Relaxed structures: CdBi2S4

A uniaxial stress strained CdBi2S4 along [1-100]. Positive strain is tensile. Indices refer to the conventional cell of the ordered crystal (R-3m). The atoms and the rest of the lattice relaxed, so that the only stress is the imposed one.

CdBi2S4 (R-3m), relaxed in HSE06+D3 (VASP):
{"group": "R-3m", "cell": {"a": 3.977, "c": 37.55}, "sites": [["Bi", "6c", 0, 0, 0.4229], ["Cd", "3a", 0, 0, 0], ["S", "6c", 0, 0, 0.1273], ["S", "6c", 0, 0, 0.2939]]}

CdBi2S4 (R-3m), relaxed in r2SCAN+rVV10 (VASP):
{"group": "R-3m", "cell": {"a": 3.986, "c": 37.201}, "sites": [["Bi", "6c", 0, 0, 0.4238], ["Cd", "3a", 0, 0, 0], ["S", "6c", 0, 0, 0.1292], ["S", "6c", 0, 0, 0.2936]]}

CdBi2S4 (R-3m), relaxed in PBEsol+D3(BJ) (SIESTA):
{"group": "R-3m", "cell": {"a": 3.961, "c": 35.108}, "sites": [["Bi", "6c", 0, 0, 0.4267], ["Cd", "3a", 0, 0, 0], ["S", "6c", 0, 0, 0.1356], ["S", "6c", 0, 0, 0.293]]}

CdBi2S4 (R-3m), -1.5% uniaxial strain along [1-100], relaxed in HSE06+D3 (VASP):
{"group": "C2/m", "cell": {"a": 6.784, "b": 3.996, "c": 12.799, "beta": 100.53}, "sites": [["Bi", "4i", 0.0767, 0.5, 0.7316], ["Cd", "2a", 0, 0, 0], ["S", "4i", 0.1281, 0, 0.3819], ["S", "4i", 0.2089, 0.5, 0.1183]]}

CdBi2S4 (R-3m), -1.5% uniaxial strain along [1-100], relaxed in rev-vdW-DF2 (Quantum ESPRESSO):
{"group": "C2/m", "cell": {"a": 6.833, "b": 4.025, "c": 12.602, "beta": 100.76}, "sites": [["Bi", "4i", 0.0751, 0.5, 0.7262], ["Cd", "2a", 0, 0, 0], ["S", "4i", 0.131, 0, 0.3922], ["S", "4i", 0.209, 0.5, 0.12]]}

CdBi2S4 (R-3m), -1.5% uniaxial strain along [1-100], relaxed in r2SCAN+D3(BJ) (VASP):
{"group": "C2/m", "cell": {"a": 6.793, "b": 4.001, "c": 12.666, "beta": 100.67}, "sites": [["Bi", "4i", 0.076, 0.5, 0.7283], ["Cd", "2a", 0, 0, 0], ["S", "4i", 0.1296, 0, 0.3879], ["S", "4i", 0.2086, 0.5, 0.1191]]}

CdBi2S4 (R-3m), -1.5% uniaxial strain along [1-100], relaxed in PBEsol+D3(BJ) (SIESTA):
{"group": "C2/m", "cell": {"a": 6.758, "b": 3.978, "c": 12.006, "beta": 101.26}, "sites": [["Bi", "4i", 0.0728, 0.5, 0.7198], ["Cd", "2a", 0, 0, 0], ["S", "4i", 0.1358, 0, 0.4069], ["S", "4i", 0.2083, 0.5, 0.1213]]}

CdBi2S4 (R-3m), -0.75% uniaxial strain along [1-100], relaxed in HSE06+D3 (VASP):
{"group": "C2/m", "cell": {"a": 6.836, "b": 3.986, "c": 12.76, "beta": 100.44}, "sites": [["Bi", "4i", 0.0771, 0.5, 0.7315], ["Cd", "2a", 0, 0, 0], ["S", "4i", 0.1276, 0, 0.3819], ["S", "4i", 0.2075, 0.5, 0.1183]]}

CdBi2S4 (R-3m), -0.75% uniaxial strain along [1-100], relaxed in rev-vdW-DF2 (Quantum ESPRESSO):
{"group": "C2/m", "cell": {"a": 6.885, "b": 4.015, "c": 12.564, "beta": 100.69}, "sites": [["Bi", "4i", 0.0753, 0.5, 0.7261], ["Cd", "2a", 0, 0, 0], ["S", "4i", 0.1308, 0, 0.3922], ["S", "4i", 0.2079, 0.5, 0.12]]}

CdBi2S4 (R-3m), -0.75% uniaxial strain along [1-100], relaxed in r2SCAN+D3(BJ) (VASP):
{"group": "C2/m", "cell": {"a": 6.845, "b": 3.991, "c": 12.631, "beta": 100.59}, "sites": [["Bi", "4i", 0.0761, 0.5, 0.7283], ["Cd", "2a", 0, 0, 0], ["S", "4i", 0.1294, 0, 0.3877], ["S", "4i", 0.2075, 0.5, 0.119]]}

CdBi2S4 (R-3m), -0.75% uniaxial strain along [1-100], relaxed in PBEsol+D3(BJ) (SIESTA):
{"group": "C2/m", "cell": {"a": 6.81, "b": 3.969, "c": 11.964, "beta": 101.15}, "sites": [["Bi", "4i", 0.073, 0.5, 0.7198], ["Cd", "2a", 0, 0, 0], ["S", "4i", 0.1357, 0, 0.4068], ["S", "4i", 0.2077, 0.5, 0.1212]]}

CdBi2S4 (R-3m), +0.75% uniaxial strain along [1-100], relaxed in HSE06+D3 (VASP):
{"group": "C2/m", "cell": {"a": 6.939, "b": 3.967, "c": 12.695, "beta": 100.38}, "sites": [["Bi", "4i", 0.0769, 0.5, 0.7314], ["Cd", "2a", 0, 0, 0], ["S", "4i", 0.1271, 0, 0.3816], ["S", "4i", 0.2044, 0.5, 0.1182]]}

CdBi2S4 (R-3m), +0.75% uniaxial strain along [1-100], relaxed in rev-vdW-DF2 (Quantum ESPRESSO):
{"group": "C2/m", "cell": {"a": 6.989, "b": 3.996, "c": 12.489, "beta": 100.61}, "sites": [["Bi", "4i", 0.0754, 0.5, 0.7259], ["Cd", "2a", 0, 0, 0], ["S", "4i", 0.1306, 0, 0.3921], ["S", "4i", 0.2054, 0.5, 0.12]]}

CdBi2S4 (R-3m), +0.75% uniaxial strain along [1-100], relaxed in r2SCAN+D3(BJ) (VASP):
{"group": "C2/m", "cell": {"a": 6.948, "b": 3.973, "c": 12.559, "beta": 100.47}, "sites": [["Bi", "4i", 0.076, 0.5, 0.7282], ["Cd", "2a", 0, 0, 0], ["S", "4i", 0.1291, 0, 0.3875], ["S", "4i", 0.205, 0.5, 0.119]]}

CdBi2S4 (R-3m), +0.75% uniaxial strain along [1-100], relaxed in PBEsol+D3(BJ) (SIESTA):
{"group": "C2/m", "cell": {"a": 6.913, "b": 3.953, "c": 11.882, "beta": 100.97}, "sites": [["Bi", "4i", 0.0734, 0.5, 0.7197], ["Cd", "2a", 0, 0, 0], ["S", "4i", 0.1356, 0, 0.4066], ["S", "4i", 0.2064, 0.5, 0.1211]]}

CdBi2S4 (R-3m), +1.5% uniaxial strain along [1-100], relaxed in HSE06+D3 (VASP):
{"group": "C2/m", "cell": {"a": 6.991, "b": 3.958, "c": 12.666, "beta": 100.4}, "sites": [["Bi", "4i", 0.0763, 0.5, 0.7313], ["Cd", "2a", 0, 0, 0], ["S", "4i", 0.1271, 0, 0.3815], ["S", "4i", 0.2026, 0.5, 0.1183]]}

CdBi2S4 (R-3m), +1.5% uniaxial strain along [1-100], relaxed in rev-vdW-DF2 (Quantum ESPRESSO):
{"group": "C2/m", "cell": {"a": 7.041, "b": 3.987, "c": 12.454, "beta": 100.61}, "sites": [["Bi", "4i", 0.0751, 0.5, 0.7258], ["Cd", "2a", 0, 0, 0], ["S", "4i", 0.1306, 0, 0.3921], ["S", "4i", 0.2038, 0.5, 0.12]]}

CdBi2S4 (R-3m), +1.5% uniaxial strain along [1-100], relaxed in r2SCAN+D3(BJ) (VASP):
{"group": "C2/m", "cell": {"a": 7.0, "b": 3.963, "c": 12.525, "beta": 100.47}, "sites": [["Bi", "4i", 0.0756, 0.5, 0.7281], ["Cd", "2a", 0, 0, 0], ["S", "4i", 0.1291, 0, 0.3874], ["S", "4i", 0.2035, 0.5, 0.119]]}

CdBi2S4 (R-3m), +1.5% uniaxial strain along [1-100], relaxed in r2SCAN+rVV10 (VASP):
{"group": "C2/m", "cell": {"a": 7.008, "b": 3.968, "c": 12.54, "beta": 100.45}, "sites": [["Bi", "4i", 0.076, 0.5, 0.7284], ["Cd", "2a", 0, 0, 0], ["S", "4i", 0.129, 0, 0.3875], ["S", "4i", 0.2036, 0.5, 0.1191]]}

CdBi2S4 (R-3m), +1.5% uniaxial strain along [1-100], other dimensions held, relaxed in HSE06+D3 (VASP):
{"group": "C2/m", "cell": {"a": 6.991, "b": 3.977, "c": 12.725, "beta": 100.55}, "sites": [["Bi", "4i", 0.076, 0.5, 0.7326], ["Cd", "2a", 0, 0, 0], ["S", "4i", 0.1277, 0, 0.3794], ["S", "4i", 0.2032, 0.5, 0.1176]]}

CdBi2S4 (R-3m), +1.5% uniaxial strain along [1-100], other dimensions held, relaxed in rev-vdW-DF2 (Quantum ESPRESSO):
{"group": "C2/m", "cell": {"a": 7.041, "b": 4.005, "c": 12.533, "beta": 100.79}, "sites": [["Bi", "4i", 0.0747, 0.5, 0.7271], ["Cd", "2a", 0, 0, 0], ["S", "4i", 0.1311, 0, 0.3899], ["S", "4i", 0.2041, 0.5, 0.1194]]}

CdBi2S4 (R-3m), +1.5% uniaxial strain along [1-100], other dimensions held, relaxed in r2SCAN+D3(BJ) (VASP):
{"group": "C2/m", "cell": {"a": 7.0, "b": 3.982, "c": 12.603, "beta": 100.67}, "sites": [["Bi", "4i", 0.075, 0.5, 0.7294], ["Cd", "2a", 0, 0, 0], ["S", "4i", 0.1299, 0, 0.3852], ["S", "4i", 0.204, 0.5, 0.1184]]}

CdBi2S4 (R-3m), +1.5% uniaxial strain along [1-100], other dimensions held, relaxed in PBEsol+D3(BJ) (SIESTA):
{"group": "C2/m", "cell": {"a": 6.964, "b": 3.961, "c": 11.926, "beta": 101.22}, "sites": [["Bi", "4i", 0.0725, 0.5, 0.7204], ["Cd", "2a", 0, 0, 0], ["S", "4i", 0.1365, 0, 0.4049], ["S", "4i", 0.2055, 0.5, 0.1207]]}
